Relaxed point defects in YVO4 (I41/amd)

Each is one defect in a periodic cell, named by the atoms that it adds and removes. Nearby atoms may have rearranged, and its site needn't be the most stable one. Unless it was free, the lattice is the bulk crystal's, which may come from another functional.

One Y vacancy (O64V16Y15, charge -3), relaxed in r2SCAN:
95
Lattice="7.1289 -7.1289 6.2842 7.1289 7.1289 6.2842 -7.1289 -7.1289 6.2842" pbc="T T T"
O -1.323 -1.78 2.834
O 1.323 -1.78 2.835
V 0 -1.785 3.925
Y 3.553 1.767 3.926
O 3.559 -3.116 4.378
O 3.571 -0.455 4.378
O -0.001 -3.111 5.009
O 0 -0.465 5.018
Y 0 -5.386 5.48
V 3.541 -1.786 5.496
O -4.876 -5.354 5.966
O 4.875 -5.353 5.966
O -2.244 -5.347 5.982
O 2.244 -5.347 5.982
O 2.242 1.774 5.982
O 4.875 1.785 5.965
O 2.205 -1.781 6.589
O 4.798 -1.789 6.577
V -3.567 -5.348 7.068
V 3.566 -5.348 7.068
Y -0.001 -1.79 7.076
V 3.566 1.777 7.067
Y 7.128 5.345 7.057
O 7.129 -6.705 7.538
O 0 -4.033 7.527
O 7.129 3.138 7.547
O 0 -6.657 7.559
O 7.131 -4.111 7.568
O 7.127 0.545 7.554
O -3.571 -6.672 8.153
O 3.569 -6.671 8.153
O -3.56 -4.04 8.17
O 3.56 -4.039 8.17
O 3.557 0.468 8.168
O 3.568 3.1 8.153
V 7.129 -5.375 8.64
V 0 -5.336 8.647
Y 3.624 -1.785 8.604
V 7.128 1.8 8.637
Y -3.531 -8.915 8.654
Y 3.531 -8.915 8.653
O -1.32 -8.924 9.062
O 1.32 -8.924 9.062
O -1.325 -1.791 9.118
O 1.323 -1.791 9.118
O 5.711 -1.779 9.308
O 8.543 -1.781 9.307
O -1.333 -5.299 9.721
O 1.332 -5.297 9.721
O 5.799 -5.356 9.758
O 8.459 -5.357 9.759
O 5.798 1.774 9.757
O 8.458 1.773 9.757
V 0 -8.916 10.204
Y 3.576 -5.362 10.21
V -0.001 -1.787 10.209
V 7.128 -1.785 10.217
Y 3.576 1.789 10.209
Y 10.681 1.79 10.209
O 3.573 -10.246 10.66
O 3.557 -7.584 10.662
O 3.523 -3.118 10.698
O 10.733 -3.118 10.697
O 3.511 -0.454 10.697
O 10.745 -0.455 10.696
O 0 -10.325 11.124
O 0.001 -7.493 11.103
O -0.002 -3.108 11.304
O 0 -0.459 11.296
O 7.127 -3.109 11.355
O 7.129 -0.469 11.363
Y 0 -12.415 11.818
V 3.588 -8.916 11.779
Y -0.001 -5.407 11.814
Y 7.128 -5.32 11.765
V 3.549 -1.786 11.772
V 10.708 -1.785 11.771
O 2.253 -5.344 12.249
O 4.885 -5.357 12.266
O 2.33 -8.925 12.859
O 4.922 -8.908 12.873
O 2.241 -1.79 12.884
O 4.865 -1.779 12.868
O 9.392 -1.782 12.868
O 12.016 -1.788 12.883
V 3.561 -5.352 13.351
Y 7.128 -1.79 13.353
O 7.129 -6.678 13.823
O 7.128 -4.054 13.833
O 3.561 -4.03 14.437
O 3.567 -6.661 14.452
Y 3.502 -8.915 14.887
V 7.128 -5.367 14.932
O 5.798 -5.393 16.009
O 8.459 -5.391 16.009

One interstitial O atom (O65V16Y16, charge -2), relaxed in r2SCAN:
97
Lattice="7.1289 -7.1289 6.2842 7.1289 7.1289 6.2842 -7.1289 -7.1289 6.2842" pbc="T T T"
O -1.285 -1.717 2.861
O 1.395 -1.046 2.935
V 0.15 -1.854 3.839
Y 3.53 1.747 3.906
O 3.527 -3.11 4.419
O 3.663 -0.48 4.425
O 0.114 -3.093 5.126
O -0.032 -0.548 5.074
Y 0.032 -5.322 5.466
V 3.612 -1.788 5.517
O 4.781 1.653 5.886
O -4.868 -5.358 5.966
O 2.254 -5.365 6.025
O -2.233 -5.339 5.954
O 4.879 -5.331 5.969
O 2.195 1.747 5.989
O 4.926 -1.81 6.624
O 2.303 -1.735 6.613
Y 0.015 -1.794 7.005
V 3.54 1.755 7.05
V -3.545 -5.359 7.057
V 3.585 -5.35 7.089
Y 7.155 -1.637 7.124
O 6.584 3.036 7.222
Y 7.148 5.209 7.154
O -0.006 -6.683 7.547
O 7.074 -6.608 7.487
O 0.01 -4.038 7.579
O 7.123 -3.974 7.558
O 7.268 0.642 7.58
O -3.517 -6.681 8.142
O 3.566 3.099 8.125
O 3.584 -6.672 8.184
O -3.566 -4.043 8.161
O 3.569 -4.027 8.184
O 3.578 0.464 8.187
V -0.002 -5.368 8.645
V 7.109 -5.324 8.613
V 7.177 2.093 8.65
Y -3.689 -8.948 8.678
Y 3.612 -8.917 8.652
Y 3.576 -1.779 8.653
O 7.977 3.841 8.894
O -1.341 -8.935 9.135
O 1.317 -8.919 9.126
O -1.311 -1.778 9.105
O 1.349 -1.74 9.086
O 5.823 -1.732 9.133
O 8.466 -1.768 9.151
O -1.339 -5.363 9.72
O 1.322 -5.39 9.735
O 5.79 -5.349 9.724
O 8.427 -5.314 9.727
O 5.848 1.93 9.737
O 8.446 1.603 9.831
V -0.012 -8.922 10.22
Y 3.552 -5.346 10.223
V 0.028 -1.76 10.188
V 7.135 -1.785 10.242
Y 3.596 1.788 10.193
Y 10.632 1.765 10.215
O 3.562 -10.233 10.677
O 3.552 -7.594 10.709
O 3.582 -3.096 10.691
O 10.709 -3.126 10.702
O 3.576 -0.458 10.713
O 10.712 -0.482 10.694
O 0.079 -3.114 11.212
O 0.006 -10.232 11.313
O -0.017 -7.606 11.332
O 7.116 -3.124 11.308
O 0.026 -0.461 11.3
O 7.105 -0.496 11.363
Y 0.001 -12.48 11.783
V 3.561 -8.923 11.79
Y 7.104 -5.451 11.75
Y -0.06 -5.363 11.797
V 3.564 -1.787 11.801
V 10.702 -1.797 11.794
O 4.871 -5.379 12.245
O 2.241 -5.288 12.267
O 2.245 -8.926 12.889
O 4.864 -8.939 12.893
O 2.244 -1.821 12.898
O 4.871 -1.8 12.897
O 9.38 -1.787 12.888
O 12.016 -1.759 12.884
V 3.562 -5.361 13.355
Y 7.12 -1.801 13.372
O 7.112 -6.675 13.844
O 7.107 -4.041 13.824
O 3.552 -6.691 14.438
O 3.624 -4.058 14.461
Y 3.585 -8.928 14.939
V 7.123 -5.351 14.927
O 5.806 -5.357 16.025
O 8.458 -5.337 16.013
